Relaxed structures from a DFT study of these cases:
- an O vacancy with 2 Al in place of 2 Hf beside it near the interface of amorphous HfO2 on amorphous In2O3
- an O vacancy near the interface of amorphous HfO2 on amorphous In2O3

They can include metastable forms and reference structures, such as a clean host or a free molecule. Learned potentials proposed many of the starting structures, and made any amorphous part.

A periodic cell (Al2Hf38In52O157, charge +1, net moment 1 μB), relaxed in r2SCAN:
249
Lattice="11 0 0 0 11 0 0 0 26.2338" pbc="T T T"
O 9.513 7.15 0.221
Hf 7.703 8.146 0.179
O 5.824 9.464 0.218
Hf 5.594 5.477 0.318
O 10.977 4.598 0.412
O 1.063 0.847 0.546
In 1.812 5.709 0.534
O 3.902 6.449 0.493
In 9.825 0.249 0.611
O 7.718 0.892 0.726
O 2.711 3.691 0.98
O 2.779 9.689 1.077
In 5.721 0.343 1.363
In 0.757 2.927 1.406
In 4.295 8.295 1.37
O 3.777 1.283 1.572
O 6.519 7.163 1.601
O 8.671 9.353 1.622
O 9.901 1.999 1.877
In 10.74 8.334 1.86
In 7.914 2.865 2.026
O 5.577 4.615 2.104
O 1.531 7.248 2.055
In 2.118 0.16 2.426
O 6.089 2.019 2.621
In 4.186 3.076 2.691
O 1 4.764 2.911
O 8.206 4.687 3.143
O 0.212 10.181 3.054
O 5.649 10.174 3.202
O 1.367 1.966 3.28
In 7.526 9.213 3.31
O 4.288 7.484 3.362
In 6.412 5.994 3.454
In 10.14 5.353 3.602
O 10.019 7.466 3.696
In 2.365 6.442 3.777
In 10.289 1.439 3.912
O 8.247 1.971 4.058
O 3.502 4.524 4.172
O 7.158 7.613 4.474
O 2.712 10.564 4.47
In 6.351 0.948 4.555
O 4.366 2.019 4.646
In 1.567 3.615 4.663
O 10.41 3.429 4.787
In 4.268 9.042 4.823
O 7.929 10.423 4.946
In 0.827 9.61 5.026
O 2.269 8.05 5.265
In 8.246 3.661 5.371
O 6.386 5.056 5.426
O 1.298 5.6 5.585
In 8.96 7.559 5.607
O 10.748 0.489 5.69
O 9.241 5.527 5.681
In 4.789 3.729 5.826
In 3.237 0.88 6.11
O 5.141 10.693 6.12
O 6.72 2.425 6.197
O 1.882 2.572 6.427
O 10.399 8.9 6.461
O 4.652 7.909 6.62
In 9.035 10.58 6.667
In 10.774 4.961 7.008
In 2.644 6.74 6.997
In 6.047 6.331 7.195
O 7.631 7.883 7.18
O 4.195 5.197 7.284
In 0.369 1.631 7.539
O 4.25 2.338 7.488
O 9.757 3.141 7.559
O 1.924 10.919 7.57
In 5.793 9.339 7.816
In 6.072 1.39 7.864
O 7.464 10.778 8.095
O 1.579 5.02 8.173
O 10.174 0.127 8.401
O 10.115 6.434 8.364
In 0.407 9.299 8.538
In 3.017 3.639 8.571
O 1.723 7.712 8.589
O 7.34 5.122 8.696
O 4.778 10.932 8.961
In 8.318 7.191 9.096
O 6.004 7.638 9.058
O 1.545 2.195 9.384
In 8.811 3.541 9.447
In 2.738 0.392 9.531
O 6.692 2.327 9.646
In 0.744 6.087 9.746
O 9.617 8.887 9.722
In 8.742 10.835 10.045
In 6.076 4.384 10.232
O 4.08 4.083 10.272
O 10.472 4.458 10.267
O 1.396 10.041 10.345
O 9.372 1.825 10.719
In 5.667 0.777 10.823
O 6.701 9.944 10.843
O 3.627 7.356 11.087
In 5.684 7.933 11.088
In 0.458 2.861 11.182
O 7.966 7.325 11.199
O 3.706 1.059 11.289
O 7.827 4.147 11.47
O 0.517 7.271 11.476
O 1.742 4.813 11.604
In 2.15 8.63 11.603
O 5.783 5.876 11.706
In 9.723 8.334 11.856
In 3.722 5.406 12.021
O 9.011 10.312 12.166
O 6.641 1.094 12.644
In 8.273 2.454 12.564
In 7.691 5.875 12.724
O 1.257 1.706 12.802
In 0.209 5.583 12.872
In 3.291 2.19 12.986
O 10.432 3.691 12.995
O 5.691 8.531 13.145
In 7.039 10.079 13.054
O 4.673 3.689 13.166
O 9.495 6.782 13.436
O 2.993 9.144 13.401
O 10.886 8.984 13.595
O 9.428 1.681 14.096
O 3.803 6.207 14.066
In 9.866 10.701 14.101
O 1.959 3.849 14.33
Hf 0.346 2.583 14.547
O 7.354 3.063 14.502
O 3.773 0.934 14.581
O 6.871 5.715 14.613
Hf 4.322 8.097 14.674
In 2.179 10.453 14.714
O 0.784 6.269 14.804
Hf 5.642 4.024 14.896
O 8.125 9.798 14.864
O 0.499 0.504 15.181
Hf 10.569 7.832 15.245
Hf 2.499 5.514 15.565
Al 8.545 2.4 15.678
O 9.926 3.64 15.712
O 1.272 8.767 15.711
O 5.892 8.13 15.813
O 3.529 3.722 15.868
O 3.711 9.754 16.112
Hf 4.791 0.665 16.319
O 9.209 6.537 16.288
O 5.691 2.506 16.404
Hf 7.075 6.783 16.431
O 3.335 7.155 16.399
O 9.065 0.856 16.478
O 0.963 2.368 16.596
O 5.641 5.216 16.686
O 9.99 9.435 16.749
Al 8.239 10.176 16.668
O 6.424 10.703 17.068
O 8.034 3.268 17.256
Hf 9.399 4.762 17.269
Hf 0.032 0.759 17.403
O 1.755 5.031 17.395
Hf 2.3 8.556 17.404
O 7.799 8.45 17.589
O 3.509 1.15 17.668
Hf 2.477 3.104 17.756
Hf 6.243 3.886 18.003
O 1.397 10.38 17.962
O 0.599 7.484 18.053
O 7.588 5.592 18.225
O 4.342 3.446 18.553
Hf 9.877 8.622 18.705
O 8.47 10.431 18.689
O 10.589 4.468 18.79
Hf 6.556 9.716 18.9
O 10.012 1.603 19.004
O 1.423 1.687 18.997
O 3.181 9.087 19.229
O 5.848 7.9 19.338
Hf 2.85 0.153 19.418
Hf 1.182 5.84 19.359
O 3.113 6.321 19.523
O 2.088 3.907 19.686
O 4.997 10.85 19.681
O 9.025 7.211 19.816
O 6.113 4.432 20.072
Hf 0.17 2.951 20.154
Hf 7.122 6.404 20.163
O 10.428 9.868 20.186
Hf 8.907 0.581 20.378
O 7.184 1.803 20.529
Hf 4.084 3.662 20.533
Hf 4.028 7.674 20.499
O 0.487 7.4 20.617
O 3.619 1.688 20.779
O 7.165 10.217 20.925
O 0.242 4.907 21.193
O 8.404 5.129 21.24
O 1.853 10.756 21.216
O 9.534 2.476 21.333
Hf 5.607 0.755 21.442
O 5.472 6.633 21.456
Hf 0.803 9.081 21.694
Hf 7.429 3.478 21.799
Hf 9.868 6.524 21.805
O 7.79 7.575 21.945
O 1.049 2.462 21.998
O 3.18 4.722 21.972
O 2.761 8.059 22.009
O 5.359 2.813 22.114
O 9.306 0.108 22.328
O 9.989 8.514 22.596
O 4.241 10.891 22.645
Hf 2.456 1.062 22.812
Hf 8.011 9.548 22.814
Hf 1.293 4.44 23.018
O 6.43 4.767 23.162
O 0.624 6.458 23.197
Hf 10.208 1.77 23.271
Hf 6.486 6.787 23.344
O 6.766 0.303 23.443
O 8.188 2.772 23.494
Hf 4.42 4.401 23.612
O 6.132 8.818 23.565
O 0.8 0.597 23.831
O 2.97 2.825 23.803
O 1.134 9.038 23.779
O 9.184 6.267 23.852
O 4.549 6.438 23.92
O 10.735 3.641 24.006
Hf 2.612 7.315 23.974
O 2.483 5.234 24.499
Hf 5.022 10.301 24.473
Hf 10.457 7.869 24.645
O 8.553 8.995 24.736
O 3.146 0.428 24.815
O 3.513 8.916 24.872
O 9.333 1.099 24.994
Hf 7.418 1.773 25.078
In 9.397 4.762 25.317
O 6.881 6.557 25.378
O 5.483 1.113 25.541
O 4.977 3.876 25.497
Hf 1.768 10.095 25.517
O 1.272 7.39 25.582
In 3.532 2.237 25.861
O 7.828 3.609 26.178
O 10.864 9.503 26.211

A periodic cell (Al2Hf38In52O157), relaxed in r2SCAN:
249
Lattice="11 0 0 0 11 0 0 0 26.2338" pbc="T T T"
O 9.511 7.154 0.229
Hf 7.701 8.155 0.184
O 5.829 9.472 0.223
Hf 5.582 5.489 0.334
O 10.988 4.598 0.421
In 1.81 5.721 0.543
O 3.896 6.464 0.518
In 9.832 0.253 0.605
O 1.071 0.847 0.556
O 7.727 0.887 0.728
O 2.718 3.694 0.993
O 2.786 9.683 1.088
In 5.73 0.348 1.367
In 0.765 2.931 1.425
In 4.316 8.306 1.406
O 3.782 1.28 1.581
O 6.51 7.189 1.635
O 8.664 9.339 1.646
O 9.907 1.991 1.88
In 10.716 8.329 1.883
In 7.927 2.867 2.039
O 5.572 4.615 2.116
O 1.5 7.244 2.075
In 2.121 0.151 2.434
O 6.097 2.019 2.628
In 4.184 3.072 2.703
O 1.016 4.758 2.926
O 8.25 4.72 3.04
O 0.202 10.182 3.074
O 5.641 10.16 3.195
O 1.377 1.954 3.29
In 7.496 9.163 3.319
O 4.245 7.498 3.381
In 6.496 5.932 3.462
In 10.148 5.325 3.63
O 10.008 7.447 3.724
In 2.35 6.435 3.794
In 10.29 1.404 3.902
O 8.25 1.978 4.083
O 3.502 4.506 4.197
In 6.353 0.93 4.55
O 7.146 7.573 4.508
O 2.698 10.544 4.476
O 4.365 1.992 4.649
In 1.563 3.604 4.684
O 10.418 3.396 4.753
In 4.244 9.021 4.851
O 7.915 10.402 4.938
In 0.816 9.595 5.05
O 2.249 8.033 5.299
O 6.429 4.99 5.436
In 8.325 3.556 5.53
O 1.273 5.58 5.606
In 8.959 7.515 5.633
O 10.717 0.463 5.694
O 9.253 5.482 5.71
In 4.805 3.697 5.832
In 3.219 0.858 6.109
O 5.125 10.658 6.13
O 6.708 2.361 6.22
O 1.851 2.543 6.443
O 10.38 8.875 6.473
O 4.644 7.868 6.633
In 9.007 10.543 6.672
In 2.637 6.706 7.02
In 10.764 4.95 7.091
In 6.05 6.29 7.183
O 7.621 7.845 7.201
O 4.202 5.158 7.29
In 0.345 1.577 7.536
O 4.226 2.302 7.483
O 9.648 3.092 7.453
O 1.905 10.872 7.547
In 5.777 9.283 7.841
In 6.026 1.317 7.857
O 7.44 10.726 8.102
O 1.595 5.011 8.179
O 10.152 0.082 8.405
O 10.134 6.481 8.387
In 2.991 3.589 8.576
O 1.727 7.68 8.617
In 0.36 9.219 8.561
O 7.314 5.088 8.67
O 4.752 10.877 8.963
In 8.297 7.147 9.126
O 5.983 7.587 9.084
O 1.528 2.133 9.366
In 8.716 3.431 9.408
In 2.706 0.322 9.52
O 6.643 2.309 9.615
In 0.752 6.04 9.8
O 9.583 8.848 9.753
O 10.474 4.313 9.988
In 8.714 10.783 10.064
In 6.033 4.394 10.219
O 4.046 4.032 10.289
O 1.361 9.993 10.354
O 9.301 1.767 10.703
In 5.658 0.744 10.818
O 6.683 9.912 10.848
In 0.402 2.859 11.14
O 3.587 7.342 11.121
In 5.654 7.902 11.119
O 7.932 7.28 11.221
O 3.69 0.988 11.272
O 7.785 4.14 11.42
O 1.666 4.822 11.5
O 0.485 7.228 11.526
O 5.738 5.844 11.726
In 2.095 8.604 11.662
In 9.691 8.278 11.896
In 3.665 5.38 12.029
O 8.986 10.271 12.18
O 6.623 1.083 12.637
In 8.241 2.482 12.57
O 1.242 1.756 12.776
In 7.666 5.826 12.754
In 3.284 2.14 12.937
O 10.27 3.677 12.858
In 0.243 5.517 13.004
In 7.029 10.07 13.077
O 4.571 3.689 13.207
O 5.676 8.529 13.162
O 2.977 9.15 13.43
O 9.472 6.743 13.46
O 10.877 8.997 13.592
O 9.383 1.693 14.103
O 3.787 6.197 14.067
In 9.87 10.727 14.084
O 1.606 4.103 14.204
Hf 0.296 2.647 14.508
O 7.288 3.087 14.504
O 3.771 0.956 14.58
O 6.811 5.726 14.634
Hf 4.302 8.087 14.702
In 2.181 10.48 14.742
O 0.771 6.415 14.865
O 8.145 9.803 14.883
Hf 5.545 4.039 14.964
O 0.497 0.549 15.158
Hf 10.539 7.892 15.271
Hf 2.471 5.468 15.544
Al 8.501 2.43 15.673
O 9.878 3.688 15.667
O 5.877 8.138 15.838
O 1.233 8.86 15.753
O 3.556 3.807 15.964
O 3.715 9.765 16.119
Hf 4.802 0.682 16.317
O 9.193 6.567 16.304
O 5.729 2.497 16.439
O 3.285 7.166 16.378
O 9.055 0.897 16.488
Hf 7.07 6.794 16.451
O 0.966 2.418 16.57
Al 8.243 10.218 16.684
O 5.678 5.236 16.75
O 9.982 9.495 16.793
O 6.425 10.71 17.073
O 8.056 3.291 17.277
Hf 9.412 4.787 17.269
Hf 0.047 0.801 17.385
O 1.696 5.064 17.395
Hf 2.286 8.569 17.405
O 3.508 1.157 17.65
O 7.801 8.471 17.617
Hf 2.531 3.167 17.689
Hf 6.269 3.887 18.04
O 1.388 10.409 17.983
O 0.578 7.517 18.072
O 7.622 5.604 18.261
O 4.381 3.402 18.599
Hf 9.868 8.653 18.722
O 8.451 10.467 18.71
O 10.573 4.484 18.813
Hf 6.55 9.735 18.907
O 10.027 1.609 19.009
O 1.439 1.722 18.98
O 3.185 9.114 19.227
Hf 2.841 0.186 19.405
Hf 1.178 5.856 19.355
O 5.848 7.916 19.351
O 3.107 6.358 19.512
O 2.108 3.941 19.674
O 4.997 10.885 19.682
O 9.029 7.238 19.847
Hf 0.195 2.964 20.14
O 6.118 4.46 20.104
Hf 7.127 6.426 20.177
O 10.415 9.89 20.213
Hf 8.913 0.605 20.387
O 7.185 1.824 20.538
Hf 4.076 3.666 20.546
Hf 4.024 7.7 20.497
O 0.492 7.421 20.635
O 3.607 1.698 20.81
O 7.153 10.233 20.946
O 0.253 4.926 21.202
O 1.852 10.772 21.22
O 9.549 2.491 21.331
O 8.408 5.15 21.263
Hf 5.605 0.77 21.445
O 5.468 6.663 21.474
Hf 0.802 9.101 21.704
Hf 7.427 3.498 21.805
Hf 9.874 6.541 21.812
O 1.059 2.483 22.003
O 3.18 4.746 21.989
O 7.789 7.594 21.966
O 2.764 8.077 22.018
O 5.36 2.824 22.13
O 9.299 0.128 22.341
O 9.989 8.53 22.614
O 4.248 10.899 22.655
Hf 2.46 1.073 22.813
Hf 8.011 9.564 22.825
Hf 1.292 4.455 23.022
O 6.429 4.78 23.177
O 0.625 6.474 23.212
Hf 10.214 1.789 23.267
Hf 6.482 6.8 23.353
O 6.77 0.311 23.466
O 8.188 2.777 23.493
Hf 4.419 4.412 23.624
O 6.138 8.828 23.59
O 0.801 0.611 23.828
O 2.978 2.833 23.816
O 1.136 9.05 23.791
O 9.186 6.281 23.868
O 4.548 6.448 23.941
O 10.733 3.658 24.012
Hf 2.613 7.326 23.978
O 2.48 5.244 24.513
Hf 5.026 10.312 24.483
Hf 10.459 7.879 24.656
O 3.146 0.432 24.826
O 8.557 9.012 24.754
O 3.516 8.925 24.876
O 9.344 1.117 24.998
Hf 7.426 1.78 25.081
In 9.4 4.774 25.334
O 6.874 6.565 25.399
O 4.973 3.893 25.513
Hf 1.776 10.092 25.53
O 5.485 1.128 25.554
O 1.278 7.407 25.593
In 3.534 2.242 25.871
O 7.838 3.605 26.179
O 10.867 9.506 26.229

A periodic cell (Al2Hf38In52O157, charge +4), relaxed in r2SCAN:
249
Lattice="11 0 0 0 11 0 0 0 26.2338" pbc="T T T"
O 7.794 3.807 0.042
O 10.882 9.545 0.002
O 9.559 7.161 0.22
Hf 7.715 8.169 0.2
O 5.853 9.437 0.304
O 0.06 4.619 0.449
Hf 5.848 5.401 0.35
In 1.925 5.686 0.437
O 4.087 6.344 0.441
In 9.815 0.291 0.647
O 1.06 0.876 0.606
O 7.722 0.982 0.759
O 2.759 3.703 1.012
O 2.772 9.728 1.115
In 4.189 8.24 1.229
In 5.742 0.336 1.42
In 0.79 2.947 1.453
O 3.799 1.29 1.612
O 6.761 7.001 1.591
O 8.703 9.383 1.633
In 10.802 8.3 1.848
O 9.922 2.037 1.944
O 1.644 7.224 1.967
In 7.933 2.894 2.11
O 5.666 4.551 2.15
In 2.139 0.177 2.485
O 6.124 1.994 2.697
In 4.231 3.066 2.729
O 1.048 4.754 2.988
O 0.259 10.126 3.048
O 1.378 1.965 3.344
O 8.27 4.686 3.292
O 4.385 7.456 3.257
In 7.561 9.218 3.31
O 5.683 10.185 3.277
In 6.412 6.001 3.474
In 10.216 5.346 3.724
In 2.457 6.383 3.675
O 10.106 7.456 3.74
In 10.313 1.463 3.976
O 8.283 1.967 4.135
O 3.549 4.525 4.204
O 7.167 7.627 4.488
O 2.724 10.519 4.515
In 6.382 0.937 4.592
O 4.346 1.999 4.68
In 1.63 3.594 4.719
In 4.317 9.021 4.733
O 10.453 3.44 4.917
In 0.824 9.497 4.987
O 7.951 10.391 4.972
O 2.311 7.968 5.131
In 8.252 3.692 5.404
O 6.396 5.052 5.438
In 8.941 7.538 5.598
O 10.775 0.417 5.705
O 1.3 5.542 5.662
In 4.83 3.687 5.854
O 9.288 5.536 5.9
In 3.234 0.831 6.132
O 6.727 2.437 6.231
O 5.177 10.7 6.168
O 1.878 2.556 6.516
O 4.665 7.884 6.535
O 10.414 8.817 6.487
In 9.052 10.518 6.669
In 2.695 6.695 6.857
In 10.853 4.821 7.091
In 6.019 6.297 7.172
O 7.649 7.779 7.244
O 4.178 5.152 7.295
In 0.354 1.544 7.547
O 4.255 2.277 7.493
O 9.773 3.058 7.643
O 1.912 10.864 7.609
In 6.051 1.289 7.814
In 5.751 9.288 7.814
O 7.465 10.703 8.106
O 1.567 4.942 8.298
O 10.163 0.049 8.421
O 1.692 7.66 8.392
In 2.972 3.509 8.538
In 0.415 9.264 8.526
O 7.255 5.086 8.675
O 10.118 5.917 8.953
O 4.745 10.872 8.96
In 8.218 7.077 9.148
O 5.849 7.586 9.052
O 1.481 2.095 9.422
In 8.634 3.403 9.4
In 2.706 0.266 9.566
O 6.66 2.281 9.589
O 9.585 8.734 9.625
In 1.409 6.207 9.9
In 8.706 10.742 9.978
O 10.04 4.901 10.055
In 5.955 4.354 10.176
O 3.983 3.972 10.286
O 1.369 9.896 10.373
O 9.384 1.823 10.68
In 5.651 0.721 10.783
O 6.614 9.849 10.822
In 0.401 2.739 11.139
O 3.257 7.193 11.073
In 5.476 7.89 11.068
O 7.832 7.304 11.193
O 3.685 0.91 11.303
O 7.67 4.092 11.438
O 1.615 4.659 11.434
O 0.455 7.133 11.496
O 5.628 5.856 11.646
In 9.666 8.211 11.744
In 1.91 8.621 11.886
O 8.999 10.231 12.03
In 3.632 5.258 12.081
O 6.646 1.033 12.585
In 8.213 2.461 12.577
In 7.565 5.829 12.658
O 1.206 1.622 12.808
O 10.256 3.611 12.751
In 3.253 2.056 12.944
In 0.182 5.449 12.877
In 7.029 10.004 12.974
O 5.633 8.472 13.131
O 4.549 3.606 13.193
O 9.407 6.745 13.373
O 10.952 8.95 13.401
O 2.983 9.14 13.508
In 9.974 10.721 13.855
O 9.39 1.652 14.087
O 1.601 4.051 14.132
O 3.767 6.162 14.055
Hf 0.306 2.598 14.514
O 7.277 2.998 14.53
O 6.718 5.636 14.525
O 3.737 0.923 14.618
O 0.763 6.372 14.719
Hf 4.298 8.035 14.72
O 8.22 9.903 14.747
In 2.115 10.467 14.774
Hf 5.508 3.909 14.966
Hf 10.431 7.727 15.079
O 0.43 0.518 15.198
Hf 2.433 5.416 15.498
Al 8.512 2.366 15.665
O 9.901 3.58 15.688
O 0.936 8.898 15.775
O 3.555 3.779 15.939
O 5.867 8.044 15.888
O 9.163 6.337 16.09
O 3.631 9.72 16.123
Hf 4.753 0.627 16.337
Hf 7.071 6.61 16.276
O 3.133 7.182 16.304
O 9.079 0.832 16.53
O 1.062 2.415 16.534
O 5.698 2.402 16.46
Al 8.137 10.299 16.531
O 5.69 5.128 16.707
O 9.518 8.825 16.866
O 8.053 8.505 17.036
O 6.43 10.678 17.101
O 8.058 3.227 17.276
Hf 9.415 4.728 17.276
Hf 2.182 8.601 17.338
O 1.728 5.041 17.373
Hf 0.024 0.938 17.458
O 3.425 1.047 17.662
Hf 2.572 3.173 17.696
Hf 6.298 3.848 18.064
O 0.645 7.436 18.058
O 0.807 10.214 18.059
O 7.646 5.62 18.188
O 4.424 3.317 18.604
O 8.573 10.329 18.745
O 10.617 4.51 18.802
O 1.444 1.711 19.002
O 9.998 1.714 19.039
Hf 10.234 8.773 18.995
Hf 6.595 9.88 19.026
O 3.108 9.25 19.113
O 5.977 8.039 19.174
Hf 1.231 5.878 19.331
Hf 2.904 0.284 19.544
O 3.139 6.459 19.483
O 2.161 3.964 19.657
O 8.986 7.439 19.758
O 5.028 10.887 19.816
O 6.131 4.531 20.074
Hf 7.178 6.512 20.13
Hf 0.215 3.031 20.179
Hf 4.042 7.853 20.402
Hf 8.951 0.658 20.462
O 7.206 1.901 20.544
O 0.426 7.627 20.528
O 10.466 10.097 20.478
Hf 4.135 3.715 20.552
O 3.655 1.75 20.858
O 7.226 10.337 21.001
O 0.298 5.032 21.163
O 8.467 5.244 21.187
O 5.512 6.866 21.341
O 1.909 10.847 21.289
O 9.574 2.574 21.373
Hf 5.679 0.86 21.593
Hf 7.482 3.596 21.803
Hf 9.891 6.645 21.837
Hf 0.875 9.19 21.81
O 2.814 8.188 21.948
O 1.095 2.577 22.019
O 3.22 4.787 21.964
O 7.854 7.655 21.985
O 5.407 2.903 22.154
O 9.254 0.272 22.448
O 10.031 8.622 22.67
O 4.256 10.977 22.718
Hf 2.473 1.165 22.883
Hf 8.075 9.64 22.894
Hf 1.33 4.547 22.993
O 6.435 4.924 23.064
O 0.753 6.623 23.079
Hf 10.219 1.908 23.342
Hf 6.432 6.929 23.302
O 6.761 0.447 23.491
O 8.178 2.922 23.542
Hf 4.453 4.488 23.617
O 6.175 8.955 23.584
O 3.027 2.908 23.835
O 4.52 6.552 23.79
O 1.213 9.153 23.838
O 0.795 0.713 23.87
O 9.35 6.334 23.866
Hf 2.639 7.41 23.947
O 10.773 3.791 24.011
O 2.524 5.314 24.489
Hf 5.031 10.374 24.525
Hf 10.502 7.959 24.685
O 8.597 9.084 24.794
O 3.153 0.505 24.867
O 3.555 8.962 24.958
O 9.339 1.289 25.081
Hf 7.406 1.914 25.131
O 6.901 6.641 25.3
O 5.109 3.876 25.446
In 9.463 4.888 25.405
O 5.506 1.132 25.619
O 1.305 7.403 25.563
Hf 1.779 10.196 25.591
In 3.61 2.302 25.894

A periodic cell (Al2Hf38In52O157, charge +2), relaxed in r2SCAN:
249
Lattice="11 0 0 0 11 0 0 0 26.2338" pbc="T T T"
O 10.869 9.514 0.016
O 9.479 7.152 0.236
Hf 7.686 8.17 0.22
O 5.809 9.494 0.237
Hf 5.56 5.53 0.335
O 10.961 4.599 0.467
O 3.859 6.495 0.49
In 9.798 0.26 0.614
O 1.055 0.862 0.556
O 7.712 0.899 0.717
In 1.768 5.742 0.682
O 2.706 3.729 0.974
O 2.786 9.741 1.094
In 5.719 0.379 1.382
In 0.765 2.914 1.396
In 4.275 8.326 1.414
O 3.777 1.328 1.579
O 6.488 7.194 1.621
O 8.672 9.368 1.652
O 9.902 1.998 1.874
In 10.735 8.4 1.935
In 7.938 2.903 2.048
O 5.552 4.655 2.107
O 1.546 7.359 2.112
In 2.138 0.193 2.461
O 6.105 2.06 2.618
In 4.185 3.108 2.711
O 1.06 4.861 2.909
O 8.235 4.749 3.069
O 0.217 10.238 3.113
O 5.652 10.199 3.202
O 1.39 2.009 3.276
In 7.511 9.216 3.336
O 4.266 7.528 3.391
In 6.47 5.978 3.465
In 10.153 5.359 3.594
O 10.006 7.471 3.712
In 2.362 6.499 3.841
In 10.301 1.429 3.897
O 8.268 2.013 4.071
O 3.515 4.55 4.204
In 6.374 0.978 4.538
O 7.156 7.616 4.502
O 2.733 10.582 4.469
O 4.38 2.038 4.637
O 10.438 3.447 4.698
In 1.576 3.657 4.675
In 4.28 9.062 4.858
O 7.953 10.457 4.925
In 0.866 9.66 5.102
O 2.283 8.085 5.346
O 6.433 5.049 5.431
In 8.337 3.617 5.483
O 1.309 5.622 5.629
In 8.975 7.548 5.622
O 10.741 0.512 5.699
O 9.282 5.52 5.705
In 4.822 3.744 5.827
In 3.247 0.911 6.088
O 5.165 10.712 6.11
O 6.723 2.432 6.189
O 1.867 2.599 6.445
O 10.406 8.896 6.475
O 4.679 7.909 6.64
In 9.041 10.572 6.661
In 10.79 4.996 7.084
In 2.666 6.748 7.063
In 6.076 6.33 7.174
O 7.65 7.89 7.202
O 4.222 5.194 7.308
O 9.691 3.123 7.427
In 0.37 1.596 7.529
O 4.253 2.33 7.467
O 1.935 10.889 7.49
In 6.06 1.333 7.794
In 5.837 9.321 7.813
O 7.481 10.762 8.063
O 1.599 5.051 8.211
O 10.197 0.073 8.406
O 10.148 6.518 8.399
In 2.997 3.613 8.531
In 0.358 9.209 8.57
O 7.329 5.148 8.66
O 1.762 7.704 8.688
O 4.802 10.901 8.925
In 8.315 7.203 9.134
O 6.012 7.639 9.086
In 8.73 3.45 9.342
In 2.753 0.308 9.448
O 1.573 2.133 9.354
O 6.68 2.353 9.538
In 0.724 6.056 9.831
O 9.634 8.841 9.824
O 10.465 4.33 10.008
In 8.773 10.768 10.07
In 6.036 4.406 10.162
O 4.059 4.002 10.27
O 1.403 10.018 10.336
O 9.374 1.756 10.637
In 5.718 0.814 10.755
O 6.817 10.038 10.794
In 0.435 2.854 11.092
O 3.65 7.258 11.11
In 5.691 7.919 11.102
O 3.737 0.847 11.245
O 7.878 7.373 11.236
O 7.799 4.102 11.332
O 1.649 4.808 11.529
In 2.172 8.56 11.523
O 0.501 7.257 11.578
O 5.756 5.821 11.769
In 3.663 5.306 11.999
In 9.693 8.257 12.007
O 9.052 10.275 12.274
In 8.391 2.453 12.444
O 6.66 1.229 12.601
In 7.687 5.769 12.631
O 1.212 1.741 12.758
In 3.256 1.991 12.85
O 10.278 3.587 12.855
In 0.229 5.485 13.029
O 5.431 8.906 12.954
In 7.02 10.199 13.031
O 4.492 3.565 13.137
O 9.438 6.553 13.345
O 2.776 8.819 13.483
O 10.646 8.879 13.921
O 3.906 5.979 14.126
O 9.264 1.696 14.195
In 9.775 10.703 14.247
O 1.53 4.109 14.269
O 7.348 3.343 14.42
Hf 0.301 2.587 14.497
O 7.211 4.818 14.545
O 3.657 0.93 14.581
Hf 4.426 8.014 14.553
In 2.249 10.353 14.728
Hf 5.258 3.988 14.936
O 0.798 6.447 14.894
O 6.293 7.308 14.857
O 7.881 10.127 14.965
O 0.526 0.471 15.151
Hf 2.443 5.495 15.548
Hf 10.677 7.903 15.61
Al 8.562 2.412 15.747
O 9.883 3.68 15.704
O 4.214 9.656 15.821
O 3.484 3.77 15.964
O 1.373 8.959 16.004
O 5.705 2.487 16.234
Hf 4.812 0.609 16.282
O 9.113 6.578 16.316
O 3.372 7.202 16.342
Hf 7.107 6.891 16.543
O 9.136 0.893 16.591
O 0.948 2.36 16.586
O 5.674 5.258 16.648
Al 8.152 10.285 16.774
O 9.854 9.409 16.917
O 6.448 0.001 17.305
O 8 3.265 17.268
Hf 9.36 4.777 17.27
O 7.254 8.655 17.319
Hf 0.088 0.732 17.439
O 1.697 5.033 17.389
O 3.413 0.963 17.564
Hf 2.333 8.341 17.627
Hf 2.495 3.13 17.681
O 0.502 7.384 17.924
Hf 6.218 3.914 17.976
O 7.589 5.59 18.258
O 1.172 10.179 18.326
O 4.383 3.26 18.557
O 10.545 4.446 18.779
O 8.481 10.302 18.804
O 10.059 1.552 19.041
O 1.474 1.704 18.988
Hf 10.137 8.781 18.959
Hf 6.496 9.804 19.001
O 2.926 6.684 19.249
O 3.396 9.199 19.153
Hf 1.108 5.816 19.325
O 5.848 7.949 19.387
Hf 2.865 0.193 19.475
O 2.131 3.981 19.639
O 8.935 7.411 19.74
O 5.005 10.969 19.792
O 6.068 4.485 20.038
Hf 0.192 2.948 20.145
Hf 7.116 6.463 20.192
Hf 8.901 0.612 20.451
Hf 4.106 3.621 20.531
O 0.399 7.585 20.484
Hf 4.009 7.723 20.5
O 10.409 10.034 20.476
O 7.191 1.854 20.577
O 3.566 1.71 20.869
O 7.15 10.27 21.009
O 0.25 4.99 21.135
O 8.434 5.19 21.206
O 9.557 2.524 21.33
O 1.904 10.74 21.265
O 5.431 6.68 21.448
Hf 5.64 0.801 21.556
Hf 7.447 3.539 21.805
Hf 9.846 6.6 21.843
Hf 0.825 9.13 21.818
O 3.212 4.789 21.89
O 1.064 2.524 21.983
O 7.789 7.594 21.976
O 2.747 8.086 22.002
O 5.371 2.864 22.13
O 9.216 0.219 22.431
O 9.971 8.567 22.666
O 4.238 10.924 22.7
Hf 2.473 1.11 22.83
Hf 8.005 9.604 22.878
Hf 1.303 4.503 22.971
O 6.432 4.844 23.121
O 0.661 6.556 23.087
Hf 10.212 1.845 23.297
Hf 6.446 6.851 23.37
O 6.747 0.355 23.499
O 8.182 2.832 23.497
Hf 4.412 4.46 23.586
O 6.122 8.878 23.582
O 0.788 0.631 23.804
O 2.995 2.877 23.776
O 9.237 6.297 23.866
O 4.53 6.5 23.92
O 1.135 9.063 23.867
O 10.749 3.736 23.985
Hf 2.59 7.341 24.027
O 2.494 5.263 24.424
Hf 5.009 10.339 24.533
Hf 10.437 7.911 24.71
O 3.135 0.497 24.843
O 8.539 9.05 24.796
O 3.49 8.961 24.908
O 9.359 1.211 25.034
Hf 7.419 1.839 25.108
In 9.406 4.812 25.364
O 6.863 6.596 25.383
O 4.99 3.942 25.467
O 5.477 1.172 25.57
O 1.215 7.294 25.592
Hf 1.771 10.177 25.568
In 3.567 2.308 25.866
O 7.83 3.648 26.191
